Relaxed point defects in Ge3N4 (P31c)

Each is one defect in a periodic cell, named by the atoms that it adds and removes. Nearby atoms may have rearranged, and its site needn't be the most stable one. Unless it was free, the lattice is the bulk crystal's, which may come from another functional.

Cr in place of one Ge atom (CrGe35N48, atomic moments summing to 1.8 μB), loosely relaxed in r2SCAN:
84
Lattice="4.1074 -7.1142 5.9397 -8.2148 0 5.9397 -4.1074 -7.1142 -5.9397" pbc="T T T"
N -4.115 -7.109 -4.155
N -2.803 -9.393 -2.711
N -6.735 -7.118 -2.693
N -2.799 -4.838 -2.696
N -1.773 -11.796 -1.382
N -5.319 -9.878 -1.353
N -9.329 -6.795 -1.356
N -1.109 -6.793 -1.365
N -5.88 -4.683 -1.356
N -1.226 -2.761 -1.359
Ge -3.738 -8.94 -1.186
N -4.101 -7.129 -1.178
Ge -5.834 -6.518 -1.196
Ge -2.721 -5.92 -1.201
Cr -1.341 -10.625 -0.025
Ge -6.539 -10.164 -0.008
Ge -8.463 -7.698 -0.005
Ge -0.257 -7.671 0.004
Ge -5.531 -3.484 -0.005
Ge -2.438 -3.053 -0.005
N -2.738 -9.413 0.272
N -6.733 -7.112 0.279
N -2.795 -4.844 0.274
N -1.24 -11.45 1.615
N -5.872 -9.554 1.608
N -9.327 -7.425 1.607
N -1.12 -7.411 1.612
N -5.332 -4.366 1.608
N -1.773 -2.441 1.61
Ge 0.325 -12.419 1.778
Ge -10.935 -8.306 1.768
Ge -2.708 -8.33 1.764
Ge -5.837 -7.721 1.773
N -4.102 -7.123 1.793
Ge -3.762 -5.317 1.772
Ge -1.738 -0.609 1.769
N -4.113 -11.861 2.584
N -8.216 -4.742 2.567
N -0.005 -4.748 2.562
Ge 1.665 -4.068 2.949
Ge -4.359 -13.646 2.969
Ge -2.448 -11.175 2.973
Ge -5.534 -10.751 2.962
Ge -8.462 -6.528 2.96
Ge -0.253 -6.53 2.968
Ge -6.543 -4.064 2.958
Ge -9.639 -3.636 2.963
Ge -1.418 -3.634 2.966
N -6.915 -11.945 3.246
N -6.736 -7.121 3.249
N 1.465 -7.148 3.249
N -2.799 -4.832 3.248
N -6.9 -2.274 3.243
N -2.791 -9.384 3.254
N -5.332 -9.867 4.575
N -1.112 -6.799 4.583
N -5.883 -4.671 4.575
Ge -6.834 -13.032 4.736
Ge -3.765 -8.912 4.743
Ge -5.842 -6.502 4.742
Ge 2.367 -6.515 4.73
Ge -2.716 -5.913 4.741
Ge -7.875 -1.807 4.738
N -4.11 -7.109 4.765
N -0.002 -9.487 5.548
N -4.103 -2.369 5.541
N -8.21 -9.461 5.568
Ge -6.533 -10.156 5.932
Ge -0.25 -7.7 5.935
Ge -5.529 -3.475 5.927
N -6.949 -11.939 6.199
N -2.798 -9.392 6.217
N -6.737 -7.089 6.223
N 1.479 -7.111 6.213
N -2.789 -4.84 6.218
N -6.899 -2.269 6.21
N -5.878 -9.554 7.548
N -5.335 -4.359 7.538
N -1.11 -7.43 7.551
Ge -2.718 -8.311 7.711
Ge -5.844 -7.719 7.71
N -4.11 -7.113 7.732
Ge -3.77 -5.309 7.707
N -4.113 -7.119 10.695

Cr in place of one Ge atom (CrGe35N48, charge -2, atomic moments summing to 3.3 μB), loosely relaxed in r2SCAN:
84
Lattice="4.1074 -7.1142 5.9397 -8.2148 0 5.9397 -4.1074 -7.1142 -5.9397" pbc="T T T"
N -4.085 -7.127 -4.165
N -2.836 -9.421 -2.719
N -6.753 -7.147 -2.68
N -2.787 -4.827 -2.685
N -1.739 -11.943 -1.532
N -5.316 -9.866 -1.356
N -9.341 -6.796 -1.352
N -1.209 -2.78 -1.351
N -1.109 -6.771 -1.343
N -5.946 -4.66 -1.308
Ge -3.738 -8.9 -1.177
N -4.123 -7.085 -1.216
Ge -5.848 -6.486 -1.205
Ge -2.722 -5.903 -1.192
Cr -1.429 -10.618 -0.146
Ge -6.524 -10.157 -0.007
Ge -8.461 -7.69 -0.004
Ge -0.247 -7.706 0.007
Ge -5.542 -3.47 0.008
Ge -2.431 -3.039 0.004
N -2.81 -9.285 0.285
N -6.734 -7.101 0.282
N -2.801 -4.827 0.29
N -1.278 -11.584 1.644
N -5.904 -9.546 1.627
N -9.309 -7.454 1.625
N -1.143 -7.378 1.603
N -5.326 -4.336 1.622
N -1.768 -2.431 1.62
Ge 0.292 -12.407 1.794
Ge -10.929 -8.333 1.771
Ge -2.734 -8.294 1.758
Ge -5.842 -7.709 1.78
N -4.13 -7.079 1.842
Ge -3.767 -5.295 1.791
Ge -1.721 -0.583 1.772
N -0.014 -4.768 2.532
N -4.108 -11.843 2.595
N -8.208 -4.754 2.57
Ge 1.668 -4.105 2.935
Ge -4.359 -13.625 2.977
Ge -2.404 -11.176 2.956
Ge -5.528 -10.744 2.981
Ge -0.25 -6.551 2.96
Ge -8.467 -6.537 2.984
Ge -6.544 -4.07 2.959
Ge -9.633 -3.638 2.954
Ge -1.401 -3.634 2.968
N -2.779 -9.373 3.248
N -6.889 -2.278 3.244
N -6.897 -11.958 3.251
N 1.406 -7.311 3.251
N -6.733 -7.113 3.259
N -2.799 -4.815 3.267
N -5.318 -9.879 4.596
N -1.106 -6.793 4.591
N -5.855 -4.672 4.56
Ge -3.76 -8.922 4.734
Ge 2.36 -6.581 4.671
Ge -2.712 -5.911 4.75
Ge -7.861 -1.82 4.744
Ge -6.854 -13.021 4.766
N -4.103 -7.112 4.784
Ge -5.839 -6.505 4.757
N -8.159 -9.41 5.48
N -4.082 -2.355 5.516
N -0.004 -9.487 5.559
Ge -6.579 -10.152 5.934
Ge -0.246 -7.698 5.945
Ge -5.498 -3.47 5.903
N -2.791 -9.362 6.223
N 1.494 -7.155 6.193
N -2.784 -4.835 6.227
N -6.876 -2.287 6.201
N -6.875 -11.962 6.25
N -6.741 -7.016 6.254
N -5.799 -9.565 7.52
N -5.321 -4.333 7.508
N -1.114 -7.417 7.559
Ge -2.726 -8.295 7.721
Ge -5.855 -7.737 7.697
N -4.122 -7.101 7.746
Ge -3.777 -5.295 7.724
N -4.102 -7.149 10.694

Cr in place of one Ge atom (CrGe35N48, charge -1, atomic moments summing to 2.6 μB), loosely relaxed in r2SCAN:
84
Lattice="4.1074 -7.1142 5.9397 -8.2148 0 5.9397 -4.1074 -7.1142 -5.9397" pbc="T T T"
N -4.096 -7.127 -4.158
N -2.801 -9.409 -2.695
N -6.751 -7.15 -2.681
N -2.815 -4.823 -2.705
N -1.735 -11.9 -1.426
N -9.336 -6.798 -1.354
N -1.111 -6.754 -1.355
N -5.921 -4.672 -1.356
N -1.217 -2.779 -1.358
N -5.309 -9.873 -1.347
Ge -3.734 -8.91 -1.171
N -4.118 -7.1 -1.2
Ge -5.85 -6.503 -1.203
Ge -2.732 -5.898 -1.207
Cr -1.358 -10.604 -0.102
Ge -6.532 -10.16 -0.006
Ge -8.464 -7.697 -0.006
Ge -0.257 -7.643 0.018
Ge -5.538 -3.486 -0.011
Ge -2.434 -3.044 0
N -2.729 -9.293 0.271
N -6.737 -7.104 0.282
N -2.804 -4.833 0.277
N -1.302 -11.585 1.58
N -5.887 -9.547 1.617
N -9.318 -7.449 1.617
N -1.132 -7.363 1.619
N -5.335 -4.352 1.61
N -1.761 -2.445 1.617
Ge 0.296 -12.417 1.764
Ge -10.93 -8.33 1.778
Ge -2.715 -8.29 1.766
Ge -5.843 -7.711 1.779
N -4.12 -7.092 1.827
Ge -3.765 -5.297 1.781
Ge -1.727 -0.604 1.777
N -4.118 -11.859 2.581
N 0.009 -4.756 2.574
N -8.22 -4.744 2.559
Ge -2.43 -11.18 2.931
Ge -4.362 -13.641 2.972
Ge -5.53 -10.75 2.966
Ge -8.47 -6.528 2.967
Ge -0.243 -6.538 2.98
Ge -6.549 -4.068 2.955
Ge 1.684 -4.09 2.971
Ge -9.648 -3.635 2.95
Ge -1.399 -3.636 2.974
N -6.906 -11.953 3.249
N -2.786 -9.382 3.239
N -6.897 -2.279 3.241
N 1.434 -7.255 3.257
N -6.741 -7.112 3.256
N -2.794 -4.822 3.257
N -5.326 -9.868 4.575
N -1.11 -6.796 4.595
N -5.865 -4.669 4.563
Ge -6.844 -13.03 4.749
Ge -3.758 -8.92 4.732
Ge 2.363 -6.577 4.709
Ge -5.839 -6.5 4.747
Ge -2.716 -5.913 4.745
Ge -7.864 -1.823 4.742
N -4.107 -7.114 4.777
N -0.005 -9.494 5.548
N -4.095 -2.366 5.532
N -8.187 -9.395 5.558
Ge -6.554 -10.146 5.924
Ge -0.254 -7.71 5.942
Ge -5.515 -3.479 5.923
N -6.896 -11.946 6.221
N -2.791 -9.382 6.213
N 1.485 -7.164 6.206
N -6.739 -7.015 6.248
N -2.792 -4.837 6.22
N -6.891 -2.287 6.213
N -5.843 -9.554 7.526
N -5.323 -4.346 7.538
N -1.116 -7.43 7.557
Ge -2.726 -8.309 7.711
Ge -5.852 -7.723 7.699
N -4.117 -7.11 7.742
Ge -3.77 -5.307 7.716
N -4.103 -7.145 10.7

Cr in place of one Ge atom (CrGe71N96, charge +2), relaxed in r2SCAN:
168
Lattice="0 14.2284 0 12.3222 7.1142 0 -4.1074 7.1142 -11.8795" pbc="T T T"
Ge -2.401 11.156 -11.877
Ge 1.667 18.29 -11.876
Cr 6.775 17.881 -11.834
N -2.79 9.382 -11.619
N 1.303 11.947 -11.612
N -2.619 14.211 -11.622
N 5.582 14.266 -11.592
N 1.321 16.501 -11.602
N 5.49 19.009 -11.623
N -2.795 19.071 -11.61
N 1.482 21.336 -11.603
N 5.436 23.614 -11.609
N -1.805 11.79 -10.264
N 2.992 13.909 -10.273
N -1.231 16.975 -10.273
N 6.965 17.011 -10.33
N 2.387 18.9 -10.284
N -1.12 21.042 -10.279
N 7.109 21.028 -10.273
N 2.879 24.089 -10.278
N 6.44 26.018 -10.271
Ge 1.384 13.027 -10.116
Ge -1.734 13.627 -10.105
Ge 6.474 13.614 -10.105
N -0.006 14.226 -10.1
N 8.204 14.23 -10.101
Ge 0.338 16.029 -10.112
Ge 8.598 16.005 -10.125
Ge -2.714 20.14 -10.113
Ge 5.513 20.171 -10.055
Ge 2.372 20.732 -10.11
N 4.118 21.335 -10.108
Ge 4.453 23.157 -10.115
N -0.007 9.49 -9.311
N 4.097 16.589 -9.32
N 8.216 23.713 -9.31
Ge -0.25 7.702 -8.923
Ge 1.67 10.164 -8.92
Ge -1.421 10.598 -8.905
Ge 3.849 14.797 -8.915
Ge -2.434 17.279 -8.916
Ge 5.734 17.259 -8.873
Ge 2.675 17.707 -8.915
Ge 7.972 21.939 -8.899
Ge 6.793 24.823 -8.915
N -2.821 9.41 -8.64
N 1.302 11.952 -8.644
N -2.629 14.225 -8.633
N 5.595 14.256 -8.645
N 1.312 16.501 -8.639
N -2.797 19.069 -8.64
N 5.422 19.055 -8.637
N 1.48 21.342 -8.642
N 5.427 23.61 -8.64
N -1.114 7.436 -7.31
N 2.338 9.555 -7.307
N -1.23 11.483 -7.3
N 6.986 11.478 -7.302
N 2.998 14.545 -7.3
N -1.775 16.668 -7.297
N 6.462 16.667 -7.301
N 2.882 18.583 -7.303
N 7.098 21.644 -7.303
Ge 2.373 7.726 -7.144
Ge 0.344 12.427 -7.141
Ge 8.557 12.42 -7.141
N 0 14.23 -7.124
N 8.218 14.226 -7.126
Ge -1.73 14.837 -7.136
Ge 6.487 14.825 -7.134
Ge 1.39 15.425 -7.14
Ge 9.603 15.429 -7.138
Ge 4.436 19.541 -7.126
N 4.106 21.341 -7.141
Ge 5.498 22.542 -7.137
N 4.11 11.856 -6.332
N -0.002 18.973 -6.34
N 8.219 18.978 -6.339
Ge -0.246 6.532 -5.96
Ge 2.685 10.747 -5.95
Ge 5.779 11.179 -5.945
Ge 3.858 13.641 -5.948
Ge -1.421 17.866 -5.948
Ge 6.803 17.874 -5.94
Ge 1.666 18.295 -5.95
Ge 9.888 18.301 -5.942
Ge 7.969 20.761 -5.941
N 1.482 7.115 -5.672
N 5.432 9.387 -5.663
N 9.523 11.948 -5.662
N 1.314 11.952 -5.669
N 5.589 14.229 -5.664
N 1.316 16.503 -5.667
N 9.525 16.509 -5.669
N 5.424 19.073 -5.669
N 9.695 21.355 -5.66
N -1.214 2.763 -4.317
N -1.104 6.804 -4.343
N 2.879 9.866 -4.333
N 6.455 11.789 -4.33
N 2.999 13.917 -4.334
N 6.986 16.983 -4.334
N 2.336 18.902 -4.337
N 10.543 18.913 -4.324
N 7.11 21.033 -4.324
Ge 2.375 6.506 -4.179
N 4.107 7.116 -4.16
Ge 4.447 8.921 -4.174
Ge 1.397 13.028 -4.174
Ge 9.612 13.048 -4.189
Ge 6.486 13.623 -4.171
Ge 0.351 16.028 -4.175
Ge 8.556 16.038 -4.172
Ge 5.499 20.15 -4.169
Ge 10.599 20.744 -4.174
N 0.008 14.229 -4.148
N 8.218 14.233 -4.143
N 4.105 16.597 -3.354
N -0.001 9.487 -3.347
N 8.233 9.492 -3.312
Ge -0.244 7.7 -2.992
Ge 7.969 7.694 -2.967
Ge 1.674 10.168 -2.978
Ge 9.896 10.186 -2.988
Ge 6.786 10.594 -2.977
Ge 3.868 14.807 -2.982
Ge 5.778 17.278 -2.977
Ge 2.683 17.708 -2.987
Ge 10.9 17.716 -2.975
N 1.473 7.092 -2.697
N 5.425 9.387 -2.698
N 1.313 11.957 -2.697
N 9.557 11.972 -2.699
N 5.596 14.223 -2.693
N 1.283 16.535 -2.683
N 9.532 16.501 -2.696
N 5.41 19.068 -2.699
N 9.717 21.38 -2.693
N 2.854 4.381 -1.371
N 7.108 7.432 -1.357
N 2.333 9.553 -1.362
N 3.007 14.542 -1.365
N 11.196 14.503 -1.377
N 6.455 16.665 -1.366
N 11.088 18.604 -1.363
N 10.565 9.621 -1.276
N 7.005 11.454 -1.344
Ge 8.537 12.429 -1.253
Ge 4.445 5.319 -1.205
N 4.108 7.12 -1.188
Ge 2.38 7.724 -1.221
Ge 10.599 7.704 -1.186
Ge 5.502 8.314 -1.199
Ge 0.342 12.424 -1.204
N 0.007 14.241 -1.177
N 8.221 14.218 -1.159
Ge 6.475 14.836 -1.194
Ge 1.408 15.421 -1.22
Ge 9.604 15.431 -1.204
N 4.11 11.854 -0.387
N 8.217 18.976 -0.391
N -0.066 4.706 -0.282
Ge 7.961 6.531 -0.004
Ge 2.682 10.746 -0.006
Ge 3.857 13.641 -0.007
Ge 12.08 13.7 0
Ge 6.79 17.864 -0.011
Ge 9.887 18.294 -0.008

Cr in place of one Ge atom (CrGe71N96, charge +1, atomic moments summing to 0.9 μB), relaxed in r2SCAN:
168
Lattice="0 14.2284 0 12.3222 7.1142 0 -4.1074 7.1142 -11.8795" pbc="T T T"
Ge -2.414 11.171 -11.877
Cr 6.814 17.871 -11.877
N -2.803 9.391 -11.614
N 1.306 11.946 -11.611
N -2.62 14.227 -11.613
N 5.584 14.252 -11.605
N 1.316 16.501 -11.602
N 5.51 19.044 -11.61
N -2.796 19.073 -11.609
N 1.483 21.338 -11.604
N 5.428 23.614 -11.608
N -1.786 11.792 -10.264
N 2.993 13.907 -10.275
N -1.231 16.98 -10.272
N 6.951 17.004 -10.311
N 2.372 18.902 -10.279
N -1.117 21.038 -10.275
N 7.11 21.034 -10.274
N 2.88 24.092 -10.273
N 6.441 26.02 -10.272
Ge 1.386 13.026 -10.115
Ge -1.733 13.626 -10.106
Ge 6.474 13.62 -10.112
N -0.003 14.227 -10.097
N 8.203 14.241 -10.1
Ge 0.337 16.03 -10.111
Ge 8.563 16.034 -10.117
Ge -2.721 20.151 -10.114
Ge 5.513 20.158 -10.074
Ge 2.378 20.735 -10.109
N 4.116 21.339 -10.099
Ge 4.451 23.15 -10.112
N -0.004 9.487 -9.307
N 4.084 16.59 -9.311
N 8.213 23.717 -9.308
Ge -0.25 7.701 -8.92
Ge 1.67 10.162 -8.917
Ge -1.422 10.596 -8.909
Ge 3.846 14.8 -8.916
Ge -2.437 17.283 -8.917
Ge 5.738 17.257 -8.898
Ge 2.669 17.708 -8.912
Ge 7.97 21.938 -8.908
Ge 6.791 24.826 -8.915
N -2.814 9.406 -8.639
N 1.306 11.952 -8.641
N -2.629 14.228 -8.636
N 5.588 14.245 -8.644
N 1.301 16.505 -8.633
N -2.801 19.074 -8.642
N 5.418 19.054 -8.636
N 1.48 21.341 -8.64
N 5.423 23.615 -8.638
N -1.114 7.433 -7.307
N 2.336 9.553 -7.303
N -1.23 11.479 -7.3
N 6.984 11.478 -7.301
N 2.992 14.541 -7.3
N -1.778 16.67 -7.3
N 6.445 16.666 -7.303
N 2.876 18.587 -7.3
N 7.099 21.648 -7.306
Ge 2.372 7.721 -7.142
Ge 0.341 12.426 -7.141
Ge 8.554 12.424 -7.142
N -0.004 14.229 -7.123
N 8.213 14.229 -7.127
Ge -1.734 14.838 -7.139
Ge 6.48 14.829 -7.139
Ge 1.387 15.425 -7.138
Ge 9.601 15.428 -7.143
Ge 4.439 19.537 -7.134
N 4.106 21.34 -7.131
Ge 5.496 22.54 -7.14
N 4.107 11.855 -6.332
N -0.005 18.971 -6.335
N 8.214 18.972 -6.34
Ge -0.252 6.53 -5.953
Ge 2.684 10.747 -5.948
Ge 5.778 11.178 -5.944
Ge 3.855 13.64 -5.946
Ge -1.426 17.864 -5.945
Ge 6.794 17.865 -5.946
Ge 1.665 18.294 -5.945
Ge 9.884 18.295 -5.946
Ge 7.964 20.756 -5.947
N 1.478 7.114 -5.669
N 5.425 9.386 -5.665
N 1.312 11.953 -5.668
N 9.522 11.951 -5.666
N 5.586 14.228 -5.666
N 1.314 16.503 -5.665
N 9.525 16.504 -5.67
N 5.418 19.066 -5.669
N 9.692 21.347 -5.666
N -1.227 2.753 -4.325
N -1.11 6.801 -4.337
N 2.878 9.865 -4.332
N 6.445 11.788 -4.327
N 2.997 13.915 -4.331
N 6.986 16.981 -4.334
N 2.335 18.902 -4.332
N 10.545 18.905 -4.329
N 7.104 21.026 -4.331
Ge 2.373 6.506 -4.175
N 4.105 7.114 -4.155
Ge 4.448 8.918 -4.172
Ge 1.392 13.029 -4.173
Ge 9.606 13.036 -4.179
Ge 6.482 13.622 -4.171
N 0.001 14.228 -4.152
Ge 0.342 16.029 -4.173
Ge 8.554 16.032 -4.174
Ge 5.495 20.144 -4.172
Ge 10.592 20.738 -4.176
N 8.214 14.229 -4.148
N -0.002 9.486 -3.355
N 8.213 9.483 -3.352
N 4.106 16.597 -3.356
Ge -0.248 7.699 -2.987
Ge 7.962 7.693 -2.976
Ge 1.671 10.165 -2.978
Ge 9.879 10.162 -2.983
Ge 6.788 10.592 -2.976
Ge 3.862 14.808 -2.977
Ge 5.779 17.274 -2.976
Ge 2.683 17.706 -2.982
Ge 10.898 17.711 -2.977
N 1.475 7.102 -2.696
N 5.417 9.391 -2.694
N 1.312 11.954 -2.699
N 9.542 11.955 -2.701
N 5.591 14.223 -2.694
N 1.295 16.521 -2.69
N 9.527 16.501 -2.698
N 5.415 19.065 -2.698
N 9.7 21.351 -2.699
N 2.865 4.373 -1.367
N 7.104 7.428 -1.362
N 2.333 9.555 -1.361
N 3 14.545 -1.36
N 11.2 14.522 -1.371
N 6.454 16.661 -1.364
N 11.091 18.594 -1.363
N 10.561 9.581 -1.333
N 7.008 11.454 -1.345
Ge 4.447 5.315 -1.205
N 4.108 7.117 -1.186
Ge 2.379 7.725 -1.213
Ge 10.595 7.712 -1.204
Ge 5.5 8.313 -1.199
Ge 0.341 12.423 -1.204
Ge 8.561 12.413 -1.221
N 0.003 14.231 -1.183
N 8.223 14.212 -1.168
Ge 6.484 14.828 -1.197
Ge 1.395 15.424 -1.211
Ge 9.601 15.427 -1.204
N 4.11 11.856 -0.389
N 8.215 18.972 -0.393
N -0.028 4.735 -0.341
Ge 7.963 6.53 -0.008
Ge 2.683 10.75 -0.006
Ge 5.778 11.176 0.001
Ge 3.858 13.643 -0.005
Ge 12.08 13.685 -0.006
Ge 6.792 17.86 -0.009
Ge 9.885 18.293 -0.008
